Relaxed crystal structures

KBeBr3 (Immm), relaxed in r2SCAN+rVV10:
{"group": "Immm", "cell": {"a": 9.169, "b": 8.743, "c": 7.225}, "sites": [["Be", "4e", 0.1533, 0, 0], ["K", "4h", 0, 0.2491, 0.5], ["Br", "4g", 0, 0.1978, 0], ["Br", "8m", 0.278, 0, 0.2485]]}

KBeBr3 (C2/m), relaxed in r2SCAN+rVV10:
{"group": "I2/m", "cell": {"a": 9.254, "b": 9.01, "c": 7.137, "beta": 85.06}, "sites": [["Be", "4i", 0.1523, 0, 0.0222], ["K", "4h", 0, 0.2481, 0.5], ["Br", "4g", 0, 0.1911, 0], ["Br", "4i", 0.2375, 0, 0.2926], ["Br", "4i", 0.3141, 0, 0.7925]]}

KBeBr2Cl (C2/m), relaxed in r2SCAN+rVV10:
{"group": "I2/m", "cell": {"a": 9.014, "b": 8.585, "c": 7.155, "beta": 86.71}, "sites": [["Be", "4i", 0.1466, 0, 0.0111], ["K", "4h", 0, 0.2463, 0.5], ["Cl", "4g", 0, 0.184, 0], ["Br", "4i", 0.2511, 0, 0.2733], ["Br", "4i", 0.299, 0, 0.7724]]}

KMgBr2Cl (Cmcm), relaxed in r2SCAN+rVV10:
{"group": "Cmcm", "cell": {"a": 3.938, "b": 13.695, "c": 9.664}, "sites": [["Mg", "4a", 0, 0, 0], ["K", "4c", 0, 0.2655, 0.25], ["Cl", "4c", 0, 0.9441, 0.25], ["Br", "8f", 0, 0.6288, 0.0516]]}

KBe2Br3Cl2 (Cm), relaxed in r2SCAN+rVV10:
{"group": "Cm", "cell": {"a": 5.991, "b": 10.714, "c": 6.203, "beta": 90.57}, "sites": [["K", "2a", 0, 0, 0.53], ["Be", "4b", -0.001, 0.3283, 0.1534], ["Br", "2a", 0.3423, 0, 0.0104], ["Cl", "4b", 0.8163, 0.1815, 0.0257], ["Br", "4b", 0.0014, 0.3344, 0.491]]}

KBe2Br3Cl2 (C2), relaxed in r2SCAN+rVV10:
{"group": "C2", "cell": {"a": 10.554, "b": 5.988, "c": 6.317, "beta": 91.8}, "sites": [["K", "2b", 0, 0, 0.5], ["Be", "4c", 0.3275, -0.0048, 0.1158], ["Br", "2a", 0, 0.3192, 0], ["Cl", "4c", 0.1714, 0.8166, 0.0043], ["Br", "4c", 0.333, 0.0023, 0.4478]]}

CsBe2Br3Cl2 (C2), relaxed in r2SCAN+rVV10:
{"group": "C2", "cell": {"a": 10.874, "b": 5.338, "c": 7.605, "beta": 80.84}, "sites": [["Cs", "2b", 0, 0, 0.5], ["Be", "4c", 0.3288, -0.1838, 0.0809], ["Br", "2a", 0, 0.0853, 0], ["Cl", "4c", 0.1866, 0.5546, 0.1245], ["Br", "4c", 0.3314, 0.0038, 0.3259]]}

KBe2Br3Cl2 (C2), relaxed in r2SCAN+rVV10:
{"group": "C2", "cell": {"a": 10.557, "b": 5.305, "c": 7.238, "beta": 84.11}, "sites": [["K", "2b", 0, 0, 0.5], ["Be", "4c", 0.3306, -0.1788, 0.0872], ["Br", "2a", 0, 0.0835, 0], ["Cl", "4c", 0.1861, 0.5609, 0.1275], ["Br", "4c", 0.3402, 0.0012, 0.3472]]}

KBe2Br3Cl2 (C2), relaxed in PBEsol:
{"group": "C2", "cell": {"a": 10.549, "b": 5.331, "c": 7.348, "beta": 84.89}, "sites": [["K", "2b", 0, 0, 0.5], ["Be", "4c", 0.3311, -0.1734, 0.0864], ["Br", "2a", 0, 0.094, 0], ["Cl", "4c", 0.1873, 0.568, 0.1221], ["Br", "4c", 0.3403, -0.0027, 0.3457]]}
